Relaxed point defects in Bi2Ti4O11 (C2/c)

Each is one defect in a periodic cell, named by the atoms that it adds and removes. Nearby atoms may have rearranged, and its site needn't be the most stable one. Unless it was free, the lattice is the bulk crystal's, which may come from another functional.

Al in place of one Ti atom (AlBi12O66Ti23, charge +2, atomic moments summing to 0.9 μB), loosely relaxed in r2SCAN:
102
Lattice="7.335 -5.7071 0.0082 7.335 5.7071 0.0082 -0.8029 0 14.9821" pbc="T T T"
Ti 2.112 0.977 0.197
Ti 9.444 -0.919 0.253
Ti 9.45 2.876 0.261
O 9.305 -2.849 0.471
O 1.961 -0.932 0.464
O 9.317 0.966 0.514
O 6.464 -2.827 1.134
O 6.463 4.724 1.13
O 3.868 -2.772 1.244
O 3.842 1.001 1.222
O 6.454 0.973 1.157
O 11.202 -0.914 1.255
O 8.353 -4.751 1.872
O 8.383 -0.948 1.922
O 8.422 2.865 1.972
Ti 7.996 -2.862 2.101
Ti 7.998 0.945 2.108
Ti 7.991 4.766 2.089
Bi 4.602 -1.199 2.689
Bi 11.897 0.691 2.719
Bi 4.55 2.61 2.657
O 9.825 -2.923 3.331
O 2.517 -0.956 3.335
O 9.837 0.912 3.32
O 7.122 -2.761 3.741
O 7.145 4.826 3.747
O 7.176 1.041 3.787
O 4.38 -2.871 4.124
O 4.453 0.932 4.142
O 11.735 -1.002 4.151
Bi 9.604 2.698 4.625
Bi 9.655 -1.224 4.748
Bi 2.407 0.712 4.823
Ti 6.274 -2.859 5.381
Ti 6.233 0.953 5.371
Ti 6.279 4.766 5.376
O 5.812 -4.749 5.484
O 5.86 -0.96 5.569
O 5.886 2.877 5.596
O 10.267 0.989 6.131
O 3.065 -0.933 6.233
O 10.413 -2.739 6.257
O 7.797 -2.881 6.356
O 7.795 4.806 6.359
O 7.705 0.927 6.458
O 4.901 0.968 6.992
Ti 11.849 0.983 6.996
O 4.99 -2.907 7.053
O 12.336 -0.87 7.083
Ti 4.828 -0.919 7.258
Ti 4.843 2.895 7.265
Ti 9.095 -2.864 7.713
Ti 1.758 -0.989 7.7
Ti 8.956 0.936 7.793
O 8.974 -0.974 8.041
O 1.627 0.938 8.023
O 8.932 2.856 8.024
O 6.117 -0.967 8.604
O 6.106 2.857 8.636
O 3.503 -0.998 8.74
O 10.894 0.934 8.69
O 3.507 2.796 8.759
O 8.028 -2.922 9.427
O 0.672 -0.893 9.428
O 7.989 0.942 9.435
Ti 7.632 -1.032 9.621
Ti 7.639 2.93 9.632
Al 0.811 0.947 9.656
O 6.173 -4.743 9.864
Bi 4.165 -2.625 10.136
Bi 11.44 -0.769 10.116
Bi 4.256 1.197 10.195
O 2.181 0.949 10.835
O 9.459 2.867 10.84
O 9.422 -0.923 10.857
O 6.799 -4.748 11.093
O 6.739 -1.075 11.237
O 6.755 2.793 11.252
O 4.06 -0.943 11.621
O 11.397 0.938 11.63
O 4.043 2.898 11.614
Bi 9.336 -2.616 12.343
Bi 2.033 -0.794 12.335
Bi 9.326 1.158 12.285
Ti 5.862 -0.951 12.857
Ti 5.867 2.849 12.87
Ti 5.728 -4.759 13
O 5.463 0.945 13.05
O 5.452 -2.862 13.064
O 5.473 4.748 13.068
O 7.398 -4.756 13.692
O 9.979 -0.978 13.731
O 2.655 0.898 13.713
O 9.976 2.816 13.733
O 7.375 -0.95 13.854
O 7.361 2.84 13.884
O 4.515 -0.954 14.466
O 11.88 0.943 14.505
O 4.495 2.835 14.459
Ti 4.388 0.926 14.739
Ti 4.376 -2.824 14.76
Ti 11.707 -1.024 14.763

Al in place of one Ti atom (AlBi12O66Ti23, atomic moments summing to 0.9 μB), loosely relaxed in r2SCAN:
102
Lattice="7.335 -5.7071 0.0082 7.335 5.7071 0.0082 -0.8029 0 14.9821" pbc="T T T"
Ti 9.462 -0.968 0.267
Al 2.177 0.976 0.274
Ti 9.459 2.934 0.264
O 9.365 -2.849 0.489
O 2.035 -0.913 0.463
O 9.316 0.967 0.53
O 6.467 -2.836 1.124
O 6.436 0.962 1.147
O 6.471 4.768 1.124
O 3.866 -2.816 1.255
O 11.205 -0.899 1.262
O 3.817 0.977 1.252
O 8.407 -4.742 1.85
O 8.365 -0.95 1.918
O 8.365 2.89 1.903
Ti 8.015 -2.885 2.091
Ti 8.009 0.958 2.082
Ti 8.01 4.803 2.102
Bi 4.529 2.58 2.633
Bi 4.535 -1.171 2.655
Bi 11.883 0.721 2.681
O 9.833 -2.882 3.343
O 2.494 -0.974 3.335
O 9.834 0.933 3.341
O 7.147 -2.819 3.737
O 7.156 1.049 3.747
O 7.142 4.897 3.736
O 4.428 -2.876 4.12
O 11.764 -0.968 4.133
O 4.43 0.915 4.117
Bi 9.708 -1.202 4.801
Bi 2.368 0.701 4.806
Bi 9.707 2.606 4.81
Ti 6.27 -2.848 5.365
Ti 6.272 0.959 5.362
Ti 6.266 4.766 5.372
O 5.877 -0.94 5.55
O 5.869 -4.74 5.569
O 5.873 2.87 5.551
O 10.384 -2.799 6.24
O 3.051 -0.908 6.232
O 10.386 1.003 6.248
O 7.778 -2.843 6.375
O 7.776 0.956 6.381
O 7.783 4.757 6.365
O 4.929 -2.837 6.976
O 12.269 -0.935 6.981
O 4.922 0.965 6.961
Ti 4.81 -0.917 7.24
Ti 4.806 2.886 7.236
Ti 12.144 0.989 7.257
Ti 9.063 -2.887 7.744
Ti 1.731 -0.977 7.738
Ti 9.064 0.921 7.742
O 8.949 -0.964 8.017
O 1.598 0.937 7.998
O 8.945 2.843 8.015
O 6.081 -4.754 8.631
O 6.104 -0.945 8.595
O 6.098 2.84 8.595
O 3.485 -0.986 8.74
O 3.485 2.787 8.733
O 10.815 0.909 8.755
O 7.996 -2.865 9.424
O 8 0.94 9.425
O 7.99 4.746 9.419
Ti 7.6 -4.761 9.626
Ti 7.608 -0.956 9.608
Ti 7.604 2.85 9.605
Bi 4.131 -2.606 10.196
Bi 11.486 -0.686 10.208
Bi 4.153 1.207 10.181
O 9.424 -0.926 10.872
O 2.103 0.981 10.86
O 9.411 2.881 10.866
O 6.704 -1.024 11.231
O 6.701 2.754 11.227
O 6.76 -4.839 11.267
O 11.344 0.996 11.648
O 4.009 -0.926 11.663
O 4.02 2.877 11.653
Bi 9.32 -2.645 12.346
Bi 9.3 1.191 12.335
Bi 1.971 -0.67 12.366
Ti 5.936 -4.755 12.94
Ti 5.855 -0.951 12.864
Ti 5.856 2.853 12.864
O 5.495 -2.855 13.083
O 5.456 0.943 13.076
O 5.491 4.745 13.076
O 9.987 -0.986 13.729
O 9.987 2.814 13.731
O 2.606 0.952 13.761
O 7.383 2.836 13.844
O 7.378 -0.939 13.854
O 7.38 -4.755 13.952
O 4.495 -0.957 14.479
O 11.854 0.943 14.489
O 4.512 2.846 14.488
Ti 4.394 -2.882 14.728
Ti 11.732 -0.977 14.739
Ti 4.37 0.924 14.729

Sn in place of one Bi atom (Bi11O66SnTi24, charge +1), loosely relaxed in r2SCAN:
102
Lattice="7.335 -5.7071 0.0082 7.335 5.7071 0.0082 -0.8029 0 14.9821" pbc="T T T"
Ti 9.481 -0.922 0.275
Ti 2.114 0.98 0.25
Ti 9.463 2.892 0.282
O 9.29 0.961 0.529
O 9.361 -2.837 0.567
O 2.043 -0.934 0.556
O 6.462 -2.77 1.128
O 6.507 4.682 1.135
O 3.866 0.995 1.233
O 6.449 0.99 1.219
O 3.878 -2.845 1.257
O 11.232 -0.879 1.272
O 8.266 -4.741 1.825
O 8.445 -0.959 2.003
O 8.493 2.882 2.024
Ti 7.955 -2.862 2.101
Ti 8.022 0.948 2.126
Ti 8.008 4.78 2.168
Bi 4.653 2.616 2.549
Bi 4.504 -1.181 2.662
Bi 11.934 0.699 2.73
O 9.892 0.858 3.384
O 9.865 -3.154 3.489
O 2.492 -0.65 3.454
O 7.075 4.804 3.747
O 7.12 -2.766 3.751
O 7.327 1.117 3.825
O 4.366 -2.843 4.11
O 11.742 -1.085 4.101
O 4.696 0.974 4.06
Bi 9.72 -1.262 4.798
Sn 2.849 0.894 4.828
Bi 9.654 2.517 4.782
Ti 6.229 -2.843 5.368
Ti 6.332 0.961 5.391
Ti 6.231 4.741 5.387
O 13.135 0.955 5.531
O 5.864 -0.938 5.558
O 5.908 2.856 5.611
O 2.988 2.573 6.113
O 2.997 -0.603 6.221
O 10.353 0.986 6.222
O 7.728 -2.869 6.391
O 7.806 0.93 6.416
O 7.709 4.778 6.42
O 4.857 -2.828 6.941
O 12.124 -0.973 6.915
O 5.007 0.967 6.99
Ti 12.104 0.983 7.216
Ti 4.811 -0.907 7.256
Ti 4.835 2.86 7.287
Ti 1.696 -0.953 7.705
Ti 8.997 -2.907 7.767
Ti 9.073 0.925 7.775
O 8.95 -0.986 8
O 8.927 2.853 7.993
O 1.565 0.938 8.064
O 6.073 -4.799 8.549
O 6.082 -0.957 8.605
O 6.079 2.885 8.632
O 3.471 -1.029 8.695
O 10.814 0.914 8.746
O 3.451 2.805 8.685
O 7.94 -2.866 9.408
O 7.987 0.942 9.424
O 7.991 4.745 9.425
Ti 7.56 -4.775 9.595
Ti 7.603 -0.95 9.616
Ti 7.627 2.864 9.624
Bi 4.148 -2.587 10.173
Bi 11.486 -0.683 10.19
Bi 4.118 1.208 10.183
O 9.425 -0.932 10.843
O 9.431 2.88 10.84
O 2.067 1.004 10.851
O 6.667 -4.86 11.215
O 6.729 -1.029 11.244
O 6.745 2.77 11.253
O 4.009 -0.893 11.619
O 4.021 2.88 11.636
O 11.333 0.976 11.657
Bi 9.301 -2.596 12.33
Bi 1.953 -0.672 12.303
Bi 9.28 1.206 12.302
Ti 5.857 -4.754 12.875
Ti 5.868 -0.956 12.889
Ti 5.866 2.857 12.886
O 5.451 -2.862 13.052
O 5.495 0.944 13.086
O 5.465 4.751 13.067
O 2.661 0.912 13.725
O 7.411 -4.758 13.817
O 9.986 -0.983 13.762
O 9.971 2.789 13.752
O 7.375 -0.988 13.891
O 7.363 2.878 13.903
O 4.518 -0.959 14.474
O 11.904 0.943 14.518
O 4.511 2.838 14.483
Ti 4.374 -2.889 14.723
Ti 4.392 0.916 14.725
Ti 11.756 -0.976 14.754

Sn in place of one Bi atom (Bi23O132SnTi48, charge -1), relaxed in r2SCAN:
204
Lattice="7.335 -9.5118 0.0082 -0.8029 0 14.9821 -14.6699 -3.8047 -0.0165" pbc="T T T"
Ti -5.201 -12.337 0.244
Ti -5.203 -8.528 0.24
Ti 2.142 -6.628 0.25
Ti -5.193 -4.723 0.242
Ti 2.143 -10.432 0.251
Ti 2.144 -2.825 0.252
O -5.331 -10.452 0.496
O 2.008 -8.55 0.52
O -5.334 -6.639 0.502
O 2.007 -4.75 0.515
O -12.656 -4.749 0.498
O -5.33 -2.838 0.509
O -8.17 -10.471 1.108
O -0.848 -8.554 1.111
O -8.181 -6.647 1.103
O -0.844 -4.765 1.118
O -8.187 -2.849 1.112
O -0.832 -0.947 1.111
O -3.455 -8.484 1.234
O -10.784 -6.626 1.233
O -3.448 -4.697 1.247
O -10.789 -2.807 1.236
O -3.445 -0.899 1.249
O 3.889 -6.609 1.258
O -6.278 -12.365 1.917
O 1.061 -10.454 1.934
O -6.293 -8.547 1.9
O 1.062 -6.653 1.933
O -6.276 -4.745 1.921
O 1.049 -2.856 1.914
Ti -6.647 -10.468 2.113
Ti 0.664 -8.559 2.108
Ti -6.666 -6.656 2.096
Ti -13.987 -4.762 2.109
Ti 0.676 -4.758 2.114
Ti -6.666 -2.853 2.099
Bi -2.766 -10.745 2.707
Bi -10.104 -8.803 2.69
Bi 4.561 -8.811 2.704
Bi -2.761 -6.92 2.697
Bi -10.108 -4.996 2.69
Bi -2.76 -3.11 2.704
O -4.816 -10.427 3.277
O -4.825 -6.689 3.332
O -12.157 -4.844 3.322
O -4.82 -2.889 3.342
O 2.504 -8.585 3.353
O 2.512 -4.78 3.351
O -7.533 -10.342 3.736
O -0.21 -8.474 3.741
O -7.53 -6.577 3.737
O -0.202 -4.676 3.747
O -7.514 -2.767 3.743
O -0.219 -0.943 3.742
O -10.243 -6.689 4.137
O 4.419 -6.691 4.147
O -2.918 -4.799 4.138
O -10.229 -2.917 4.098
O -2.929 -0.979 4.141
O -2.917 -8.577 4.153
Bi 2.351 -10.722 4.797
Bi -4.996 -8.822 4.765
Bi -12.312 -6.856 4.783
Bi 2.364 -6.897 4.799
Bi -4.975 -5.022 4.793
Sn -12.302 -3.163 4.767
Ti -8.401 -10.463 5.373
Ti -1.081 -8.558 5.383
Ti -8.404 -6.664 5.376
Ti -1.072 -4.751 5.386
Ti -8.439 -2.857 5.354
Ti -1.077 -0.958 5.385
O -1.484 -10.457 5.548
O -8.811 -8.553 5.541
O -8.804 -4.755 5.548
O -1.497 -2.853 5.547
O 5.882 -8.558 5.565
O -1.459 -6.646 5.56
O 3.042 -8.506 6.241
O -4.287 -6.609 6.241
O -11.632 -4.824 6.241
O -4.308 -2.81 6.232
O -4.286 -10.287 6.283
O 3.043 -4.692 6.252
O -6.917 -10.407 6.4
O 0.444 -8.563 6.364
O -6.885 -6.667 6.365
O 0.434 -4.737 6.388
O -6.926 -2.85 6.376
O 0.398 -1.019 6.422
O -9.789 -2.848 6.94
O -9.751 -10.455 6.954
O -2.367 -8.54 6.997
O -9.716 -6.656 6.981
O -2.415 -4.744 6.974
O -2.43 -0.942 6.968
Ti -2.557 -10.43 7.235
Ti -9.882 -8.532 7.224
Ti 4.789 -8.531 7.241
Ti -2.543 -6.628 7.239
Ti -9.904 -4.733 7.217
Ti -2.554 -2.825 7.239
Ti -5.601 -10.496 7.722
Ti 1.727 -8.59 7.739
Ti -5.603 -6.698 7.743
Ti -12.933 -4.786 7.711
Ti 1.737 -4.778 7.746
Ti -5.626 -2.89 7.725
O -5.746 -12.383 7.996
O 1.594 -10.476 8.005
O -5.735 -8.569 8.032
O 1.593 -6.67 8.006
O -5.747 -4.772 7.999
O 1.611 -2.871 8.039
O -1.259 -10.485 8.605
O -8.593 -8.587 8.601
O 6.079 -8.568 8.611
O -1.258 -6.641 8.617
O -8.6 -4.755 8.596
O -1.258 -2.858 8.603
O -3.856 -10.53 8.749
O -11.189 -8.619 8.734
O 3.475 -8.61 8.743
O -3.856 -6.705 8.742
O -11.191 -4.784 8.746
O -3.867 -2.908 8.734
O -6.678 -10.476 9.422
O 0.642 -8.569 9.415
O -6.694 -6.665 9.417
O -14.017 -4.765 9.418
O 0.656 -4.765 9.434
O -6.687 -2.862 9.415
Ti -7.069 -12.37 9.584
Ti 0.258 -10.466 9.592
Ti -7.077 -8.569 9.586
Ti 0.262 -6.655 9.597
Ti -7.088 -4.758 9.581
Ti 0.264 -2.849 9.594
Bi -3.174 -8.307 10.182
Bi -10.508 -6.391 10.168
Bi 4.171 -6.398 10.189
Bi -3.173 -4.496 10.175
Bi -10.502 -2.603 10.169
Bi -3.173 -0.693 10.174
O -5.226 -12.336 10.836
O 2.106 -10.429 10.839
O -5.229 -8.523 10.841
O -12.562 -6.623 10.832
O 2.111 -6.63 10.842
O -5.228 -4.721 10.833
O -7.941 -12.448 11.225
O -0.606 -10.543 11.236
O -7.945 -8.65 11.229
O -0.602 -6.748 11.239
O -7.946 -4.839 11.228
O -0.604 -2.942 11.235
O -3.317 -10.429 11.631
O -10.651 -8.528 11.624
O 4.021 -8.533 11.639
O -3.316 -6.626 11.629
O -10.652 -4.728 11.63
O -3.314 -2.818 11.629
Bi -5.376 -10.208 12.279
Bi 1.965 -8.301 12.293
Bi -5.375 -6.398 12.278
Bi -12.713 -4.499 12.273
Bi 1.96 -4.496 12.288
Bi -5.371 -2.594 12.282
Ti -1.472 -10.46 12.875
Ti -8.812 -8.56 12.865
Ti 5.865 -8.561 12.878
Ti -1.473 -6.659 12.875
Ti -8.808 -4.756 12.867
Ti -1.467 -2.855 12.873
O -9.193 -10.472 13.044
O -1.864 -8.567 13.047
O -9.196 -6.665 13.04
O -1.86 -4.763 13.05
O -9.197 -2.859 13.042
O -1.855 -0.96 13.051
O -4.686 -12.416 13.724
O 2.652 -10.516 13.737
O -4.689 -8.614 13.72
O -12.019 -6.711 13.712
O 2.652 -6.713 13.737
O -4.685 -4.805 13.726
O -7.29 -8.556 13.85
O -7.286 -12.376 13.85
O 0.046 -10.462 13.867
O 0.045 -6.666 13.865
O -7.288 -4.751 13.856
O 0.052 -2.864 13.859
O -2.809 -10.474 14.464
O -10.139 -8.575 14.458
O 4.53 -8.575 14.471
O -2.809 -6.669 14.458
O -10.144 -4.767 14.456
O -2.8 -2.867 14.466
Ti -10.263 -10.497 14.734
Ti -2.95 -8.59 14.73
Ti -10.276 -6.69 14.725
Ti -2.934 -4.786 14.734
Ti -10.277 -2.883 14.721
Ti -2.924 -0.981 14.737

Sn in place of one Bi atom (Bi23O132SnTi48, atomic moments summing to 0.8 μB), relaxed in r2SCAN:
204
Lattice="7.335 -9.5118 0.0082 -0.8029 0 14.9821 -14.6699 -3.8047 -0.0165" pbc="T T T"
Ti -5.211 -12.341 0.241
Ti -5.202 -8.538 0.245
Ti -5.193 -4.732 0.247
Ti 2.139 -10.432 0.253
Ti 2.125 -6.624 0.254
Ti 2.135 -2.818 0.255
O -5.332 -10.455 0.523
O 2.001 -8.547 0.521
O -5.33 -6.654 0.515
O -12.657 -4.744 0.511
O 1.996 -4.741 0.521
O -5.333 -2.846 0.508
O -8.2 -10.434 1.113
O -0.851 -8.564 1.114
O -8.175 -6.679 1.104
O -0.841 -4.737 1.115
O -8.2 -2.847 1.131
O -0.838 -0.973 1.112
O -3.452 -8.521 1.249
O -10.784 -6.615 1.237
O -3.448 -4.709 1.25
O -10.793 -2.809 1.234
O -3.451 -0.902 1.249
O 3.874 -6.601 1.254
O -6.333 -12.36 1.881
O 1.058 -10.457 1.929
O 1.05 -6.649 1.935
O -6.282 -4.754 1.921
O -6.25 -8.567 1.951
O 1.087 -2.837 1.962
Ti -6.687 -10.472 2.099
Ti 0.665 -8.561 2.108
Ti -6.661 -6.667 2.105
Ti -14.001 -4.747 2.118
Ti 0.671 -4.749 2.114
Ti -6.661 -2.856 2.097
Bi -2.744 -10.72 2.654
Bi -10.102 -8.823 2.688
Bi 4.557 -8.823 2.706
Bi -2.777 -6.924 2.703
Bi -10.108 -5.008 2.66
Bi -2.756 -3.111 2.7
O -4.831 -6.695 3.348
O -4.816 -2.893 3.338
O -4.816 -10.611 3.385
O 2.499 -8.594 3.354
O 2.507 -4.791 3.36
O -12.153 -4.691 3.362
O -7.545 -10.348 3.739
O -0.212 -8.481 3.744
O -7.541 -6.571 3.736
O -0.207 -4.668 3.748
O -0.236 -0.912 3.74
O -7.483 -2.754 3.754
O -2.93 -8.628 4.126
O -10.26 -6.673 4.12
O 4.412 -6.697 4.149
O -2.919 -4.795 4.141
O -10.155 -2.875 4.114
O -2.93 -0.985 4.144
Bi -4.98 -8.885 4.79
Bi -12.31 -6.907 4.776
Bi 2.355 -6.915 4.803
Bi -4.979 -5.023 4.793
Sn -12.085 -3.09 4.773
Bi -4.987 -1.227 4.793
Ti -8.413 -10.46 5.375
Ti -1.075 -8.565 5.384
Ti -8.41 -6.65 5.373
Ti -1.08 -4.757 5.384
Ti -8.381 -2.848 5.375
Ti -1.085 -0.949 5.384
O -8.815 -8.545 5.542
O -1.445 -10.456 5.571
O 5.869 -8.552 5.567
O -1.474 -6.657 5.551
O -8.785 -4.742 5.555
O -1.478 -2.852 5.557
O -4.294 -10.489 6.215
O 3.038 -8.51 6.247
O -4.297 -6.613 6.236
O 3.035 -4.697 6.238
O -11.634 -4.614 6.211
O -4.287 -2.808 6.241
O -6.907 -10.429 6.381
O 0.435 -8.55 6.382
O -6.901 -6.661 6.374
O 0.435 -4.751 6.378
O -6.874 -2.85 6.379
O 0.412 -0.979 6.399
O -9.769 -6.634 6.949
O -9.754 -10.446 6.962
O -2.439 -8.559 6.956
O -2.413 -4.751 6.976
O -9.716 -2.838 6.969
O -2.422 -0.938 6.976
Ti -2.534 -10.438 7.248
Ti -9.884 -8.524 7.222
Ti 4.784 -8.528 7.245
Ti -2.549 -6.631 7.234
Ti -9.869 -4.716 7.237
Ti -2.54 -2.823 7.239
Ti -5.616 -10.507 7.736
Ti 1.728 -8.59 7.747
Ti -5.601 -6.697 7.734
Ti -12.949 -4.771 7.705
Ti 1.728 -4.779 7.745
Ti -5.592 -2.888 7.747
O -5.752 -12.377 8.021
O 1.603 -10.475 8.018
O -5.725 -8.58 8.002
O 1.598 -6.668 8.011
O -5.732 -4.773 8.008
O 1.607 -2.859 8.008
O -1.25 -10.46 8.613
O -8.589 -8.55 8.587
O 6.072 -8.564 8.616
O -1.253 -6.68 8.597
O -8.584 -4.767 8.601
O -1.25 -2.859 8.606
O -3.859 -10.516 8.732
O -11.193 -8.609 8.726
O 3.475 -8.605 8.75
O -3.855 -6.71 8.739
O -11.191 -4.806 8.716
O -3.85 -2.907 8.745
O -6.693 -10.471 9.415
O 0.654 -8.568 9.431
O -6.678 -6.672 9.418
O -14.019 -4.763 9.404
O 0.648 -4.762 9.421
O -6.681 -2.864 9.423
Ti -7.083 -12.371 9.592
Ti 0.272 -10.465 9.605
Ti -7.078 -8.564 9.587
Ti 0.259 -6.659 9.595
Ti -7.063 -4.762 9.593
Ti 0.267 -2.849 9.597
Bi -3.173 -8.309 10.178
Bi -10.509 -6.399 10.162
Bi 4.158 -6.403 10.185
Bi -3.166 -4.502 10.185
Bi -10.511 -2.6 10.175
Bi -3.17 -0.692 10.18
O -5.232 -12.331 10.838
O 2.107 -10.432 10.846
O -5.229 -8.533 10.835
O -12.562 -6.624 10.824
O 2.104 -6.623 10.844
O -5.224 -4.726 10.836
O -7.952 -12.454 11.229
O -0.604 -10.548 11.239
O -7.944 -8.648 11.225
O -0.611 -6.74 11.233
O -7.934 -4.847 11.231
O -0.6 -2.936 11.238
O -3.318 -10.436 11.632
O -10.653 -8.528 11.619
O 4.012 -8.528 11.641
O -3.319 -6.631 11.631
O -10.651 -4.721 11.618
O -3.313 -2.821 11.63
Bi -5.379 -10.212 12.281
Bi 1.954 -8.304 12.289
Bi -5.376 -6.404 12.283
Bi -12.711 -4.501 12.276
Bi 1.961 -4.495 12.291
Bi -5.367 -2.596 12.291
Ti -1.471 -10.464 12.876
Ti -8.814 -8.565 12.863
Ti 5.856 -8.562 12.884
Ti -1.48 -6.658 12.871
Ti -8.802 -4.761 12.866
Ti -1.473 -2.853 12.873
O -9.205 -10.473 13.041
O -1.865 -8.571 13.048
O -9.197 -6.668 13.04
O -1.864 -4.763 13.047
O -9.192 -2.864 13.045
O -1.864 -0.958 13.053
O -4.685 -12.42 13.727
O 2.648 -10.512 13.738
O -4.692 -8.616 13.73
O -12.024 -6.705 13.72
O 2.639 -6.712 13.736
O -4.687 -4.813 13.729
O -7.287 -12.367 13.846
O 0.044 -10.467 13.868
O -7.299 -8.573 13.863
O 0.038 -6.661 13.864
O -7.288 -4.766 13.86
O 0.04 -2.852 13.874
O -10.154 -8.575 14.444
O -2.809 -10.478 14.466
O 4.53 -8.572 14.481
O -2.807 -6.671 14.467
O -10.136 -4.772 14.461
O -2.816 -2.868 14.457
Ti -10.291 -10.495 14.719
Ti -2.944 -8.591 14.727
Ti -10.271 -6.695 14.721
Ti -2.938 -4.785 14.734
Ti -10.275 -2.888 14.718
Ti -2.932 -0.985 14.74

Sb in place of one Ti atom (Bi12O66SbTi23, charge +1), loosely relaxed in r2SCAN:
102
Lattice="7.335 -5.7071 0.0082 7.335 5.7071 0.0082 -0.8029 0 14.9821" pbc="T T T"
Ti 9.487 -0.906 0.219
Ti 9.479 2.846 0.224
Sb 2.179 0.966 0.252
O 9.346 -2.821 0.529
O 2.01 -0.958 0.523
O 9.335 0.964 0.526
O 6.485 -2.837 1.13
O 6.492 0.952 1.141
O 6.487 4.745 1.132
O 3.884 -2.819 1.254
O 11.219 -0.884 1.254
O 3.888 0.989 1.265
O 8.385 -4.747 1.9
O 8.396 -0.942 1.93
O 8.392 2.856 1.934
Ti 7.974 -2.802 2.155
Ti 8.022 0.95 2.154
Ti 7.978 4.709 2.16
Bi 4.551 -1.219 2.71
Bi 11.895 0.707 2.702
Bi 4.556 2.636 2.756
O 9.821 -2.882 3.373
O 2.491 -0.978 3.356
O 9.831 0.924 3.362
O 7.108 -2.761 3.762
O 7.129 1.039 3.76
O 7.111 4.852 3.761
O 4.407 -2.89 4.159
O 11.739 -0.998 4.151
O 4.417 0.931 4.163
Bi 9.682 -1.201 4.839
Bi 2.364 0.699 4.811
Bi 9.688 2.606 4.833
Ti 6.25 -2.852 5.418
Ti 6.256 0.952 5.403
Ti 6.254 4.76 5.419
O 5.861 -4.747 5.574
O 5.862 -0.94 5.575
O 5.86 2.864 5.568
O 3.043 -0.9 6.248
O 10.378 -2.801 6.256
O 10.377 0.996 6.252
O 7.774 -2.849 6.382
O 7.773 0.957 6.384
O 7.775 4.757 6.384
O 4.921 -2.839 6.992
O 12.257 -0.936 6.996
O 4.925 0.968 6.996
Ti 4.787 -0.913 7.243
Ti 4.786 2.885 7.243
Ti 12.122 0.985 7.254
Ti 9.066 -2.884 7.759
Ti 1.734 -0.981 7.75
Ti 9.063 0.922 7.758
O 8.93 -0.961 8.007
O 1.597 0.94 7.996
O 8.93 2.843 8.008
O 6.082 -4.758 8.614
O 6.076 -0.956 8.622
O 6.077 2.861 8.62
O 3.479 -1.004 8.745
O 3.478 2.809 8.746
O 10.814 0.908 8.757
O 8 -2.86 9.434
O 7.993 0.947 9.433
O 8.003 4.751 9.439
Ti 7.6 -4.754 9.599
Ti 7.598 -0.949 9.594
Ti 7.596 2.855 9.593
Bi 4.197 -2.597 10.158
Bi 11.524 -0.698 10.172
Bi 4.184 1.206 10.17
O 9.462 -0.904 10.833
O 2.122 0.983 10.823
O 9.468 2.899 10.841
O 6.734 -4.846 11.237
O 6.749 -1.049 11.242
O 6.751 2.778 11.244
O 4.037 -0.918 11.618
O 11.375 0.979 11.642
O 4.032 2.886 11.622
Bi 1.966 -0.736 12.211
Bi 9.301 -2.592 12.254
Bi 9.305 1.198 12.264
Ti 5.837 -4.756 12.855
Ti 5.863 -0.969 12.865
Ti 5.861 2.871 12.864
O 5.468 -2.862 13.051
O 5.478 0.943 13.054
O 5.47 4.749 13.053
O 9.986 -1.005 13.732
O 2.656 0.905 13.724
O 9.984 2.792 13.737
O 7.36 -4.759 13.86
O 7.376 -0.948 13.865
O 7.374 2.847 13.869
O 4.535 -0.965 14.468
O 11.874 0.939 14.482
O 4.537 2.842 14.47
Ti 4.4 -2.882 14.739
Ti 4.495 0.924 14.729
Ti 11.74 -0.978 14.751
